Relaxed surfaces of MnSnO4 (P21/c)

Miller indices refer to the conventional cell with roughly a = 6.1 Å, b = 4.6 Å, c = 5.5 Å, beta = 123.5°. A slab's termination, or an adsorbate's site, needn't be the most stable one. Unless it was free, the lattice is the bulk crystal's, which may come from another functional.

A (011) slab (16 Mn, 64 O and 16 Sn atoms), relaxed in r2SCAN+rVV10:
96
Lattice="7.1328 0 0 1.8757 11.0298 0 0 0 26.5152" pbc="T T F"
O 1.658 3.975 7.143
O 6.162 9.49 7.143
O 2.561 1.365 7.187
O 7.065 6.88 7.187
O 5.248 0.917 8.182
O 2.62 6.432 8.182
O 7.423 1.945 8.331
Mn 2.117 2.695 8.297
O 3.956 3.417 8.342
O 6.122 4.46 8.309
Sn 7.94 5.442 8.265
O 4.795 7.46 8.331
Mn 6.621 8.209 8.297
O 8.46 8.931 8.342
O 3.493 9.975 8.309
Sn 5.312 10.957 8.265
Sn 4.363 5.445 8.489
Sn 8.867 10.96 8.489
Mn 5.694 2.669 8.598
Mn 3.065 8.184 8.598
O 1.557 4.053 9.593
O 6.061 9.568 9.593
O 2.718 1.321 9.707
O 7.222 6.836 9.707
O 5.738 2.614 10.386
O 3.11 8.129 10.386
O 4.205 5.439 10.465
O 8.71 10.954 10.465
Mn 2.746 1.254 11.545
O 6.748 4.967 11.524
Mn 7.251 6.769 11.545
O 4.12 10.482 11.524
O 4.527 0.542 11.605
Sn 1.418 4.026 11.571
O 1.899 6.057 11.605
Sn 5.923 9.541 11.571
Mn 6.31 1.248 11.707
O 0.958 1.988 11.678
O 3.21 3.066 11.748
Mn 3.681 6.763 11.707
O 5.462 7.503 11.678
O 7.714 8.581 11.748
Sn 4.975 4.044 11.752
Sn 2.347 9.559 11.752
O 5.778 2.582 12.892
O 3.149 8.096 12.892
O 4.201 5.498 12.958
O 8.705 11.013 12.958
O 2.805 1.146 13.557
O 1.228 4.063 13.623
O 7.309 6.661 13.557
O 5.732 9.578 13.623
Sn 2.031 2.6 14.763
O 3.796 3.578 14.767
O 6.048 4.656 14.837
Mn 7.829 5.396 14.809
Sn 6.535 8.115 14.763
O 8.3 9.093 14.767
O 3.42 10.171 14.837
Mn 5.201 10.911 14.809
O 5.108 0.587 14.91
Sn 5.588 2.618 14.944
O 2.479 6.102 14.91
Sn 2.959 8.133 14.944
O 7.391 1.677 14.991
Mn 4.26 5.39 14.97
O 4.762 7.192 14.991
Mn 8.764 10.905 14.97
O 2.801 1.205 16.05
O 7.305 6.72 16.05
O 1.268 4.03 16.129
O 5.772 9.545 16.129
O 4.289 5.323 16.809
O 8.793 10.838 16.809
O 5.449 2.591 16.922
O 2.821 8.106 16.922
Mn 1.312 3.975 17.917
Mn 5.817 9.49 17.917
Sn 2.644 1.199 18.026
Sn 7.148 6.714 18.026
Sn 6.199 1.202 18.25
O 0.884 2.184 18.206
O 3.05 3.228 18.174
Mn 4.889 3.95 18.219
O 6.716 4.7 18.184
Sn 3.57 6.717 18.25
O 5.389 7.699 18.206
O 7.554 8.743 18.174
Mn 2.261 9.465 18.219
O 4.087 10.214 18.184
O 4.386 0.212 18.333
O 1.758 5.727 18.333
O 4.445 5.279 19.329
O 8.95 10.794 19.329
O 5.348 2.67 19.372
O 2.72 8.184 19.372

A (011) slab (24 Mn, 96 O and 24 Sn atoms), relaxed in r2SCAN+rVV10 with the first 48 atoms held:
144
Lattice="7.1328 0 0 1.8757 11.0298 0 0 0 32.9526" pbc="T T F"
O 2.791 1.174 13.577
O 7.296 6.689 13.577
O 1.234 4.047 13.662
O 5.738 9.562 13.662
O 3.798 3.569 14.748
O 8.302 9.084 14.748
O 6.049 4.644 14.817
O 3.42 10.159 14.817
O 5.123 0.586 14.917
Sn 2.019 2.615 14.867
Sn 5.586 2.615 14.867
Mn 4.271 5.372 14.867
Mn 7.838 5.372 14.867
O 2.494 6.101 14.917
Sn 2.957 8.13 14.867
Sn 6.524 8.13 14.867
Mn 5.209 10.887 14.867
Mn 8.776 10.887 14.867
O 7.373 1.66 14.986
O 4.745 7.175 14.986
O 2.805 1.183 16.072
O 7.309 6.698 16.072
O 1.247 4.055 16.157
O 5.752 9.57 16.157
O 4.328 5.275 16.796
O 8.832 10.79 16.796
O 5.399 2.632 16.88
O 2.77 8.147 16.88
O 0.831 2.155 17.967
O 3.081 3.23 18.036
O 5.335 7.67 17.967
O 7.585 8.745 18.036
Sn 2.618 1.201 18.086
Sn 6.185 1.201 18.086
Mn 1.304 3.958 18.086
Mn 4.87 3.958 18.086
O 6.66 4.686 18.136
Sn 3.556 6.715 18.086
Sn 7.123 6.715 18.086
Mn 2.242 9.473 18.086
Mn 5.808 9.473 18.086
O 4.031 10.201 18.136
O 4.406 0.246 18.204
O 1.777 5.761 18.204
O 4.342 5.284 19.291
O 8.846 10.798 19.291
O 5.413 2.641 19.375
O 2.784 8.156 19.375
O 2.559 1.361 7.211
O 1.661 3.977 7.176
O 7.064 6.876 7.211
O 6.165 9.492 7.176
O 5.245 0.912 8.17
O 2.617 6.427 8.17
O 7.42 1.939 8.323
Mn 2.115 2.688 8.323
O 6.118 4.454 8.298
Sn 7.936 5.44 8.304
O 4.792 7.454 8.323
Mn 6.619 8.203 8.323
O 3.489 9.969 8.298
Sn 5.308 10.955 8.304
O 3.953 3.41 8.351
O 8.457 8.925 8.351
Sn 4.359 5.439 8.464
Sn 8.863 10.954 8.464
Mn 5.693 2.661 8.58
Mn 3.065 8.176 8.58
O 1.542 4.044 9.628
O 6.046 9.559 9.628
O 2.716 1.316 9.731
O 7.22 6.831 9.731
O 5.739 2.599 10.37
O 4.2 5.442 10.445
O 3.11 8.114 10.37
O 8.704 10.957 10.445
O 4.528 0.542 11.627
Mn 2.741 1.257 11.594
Sn 1.412 4.024 11.616
O 6.742 4.967 11.551
O 1.9 6.057 11.627
Mn 7.245 6.772 11.594
Sn 5.916 9.539 11.616
O 4.113 10.482 11.551
Mn 6.307 1.25 11.679
O 0.949 1.984 11.677
O 3.211 3.071 11.747
Sn 4.971 4.038 11.705
Mn 3.679 6.765 11.679
O 5.453 7.499 11.677
O 7.715 8.586 11.747
Sn 2.342 9.553 11.705
O 5.784 2.586 12.85
O 4.204 5.486 12.945
O 3.155 8.101 12.85
O 8.708 11.001 12.945
O 1.371 3.845 20.008
O 5.876 9.36 20.008
O 2.42 1.229 20.102
O 6.925 6.744 20.102
O 4.993 0.744 21.206
Sn 7.738 5.292 21.247
O 2.364 6.259 21.206
Sn 5.109 10.807 21.247
O 7.256 1.832 21.275
Mn 1.897 2.565 21.273
O 3.676 3.274 21.326
Sn 4.163 5.307 21.337
O 4.627 7.347 21.275
Mn 6.401 8.08 21.273
O 8.18 8.789 21.326
Sn 8.668 10.822 21.337
Mn 5.464 2.558 21.359
O 5.966 4.363 21.401
Mn 2.835 8.073 21.359
O 3.338 9.878 21.401
O 1.375 3.888 22.507
O 5.88 9.403 22.507
O 2.465 1.216 22.583
O 6.97 6.731 22.583
O 5.488 2.499 23.222
O 2.86 8.014 23.222
O 4.033 5.286 23.324
O 8.538 10.801 23.324
Mn 2.511 1.154 24.372
Mn 7.015 6.669 24.372
Sn 1.217 3.891 24.489
Sn 5.721 9.406 24.489
O 4.251 0.405 24.602
Mn 6.089 1.128 24.629
O 0.784 1.877 24.63
Sn 4.772 3.89 24.648
O 1.623 5.92 24.602
Mn 3.461 6.643 24.629
O 5.288 7.392 24.63
Sn 2.144 9.405 24.648
O 6.591 4.877 24.655
O 3.962 10.392 24.655
O 2.959 2.903 24.782
O 7.463 8.418 24.782
O 5.645 2.455 25.742
O 3.016 7.97 25.742
O 3.914 5.354 25.776
O 8.419 10.868 25.776
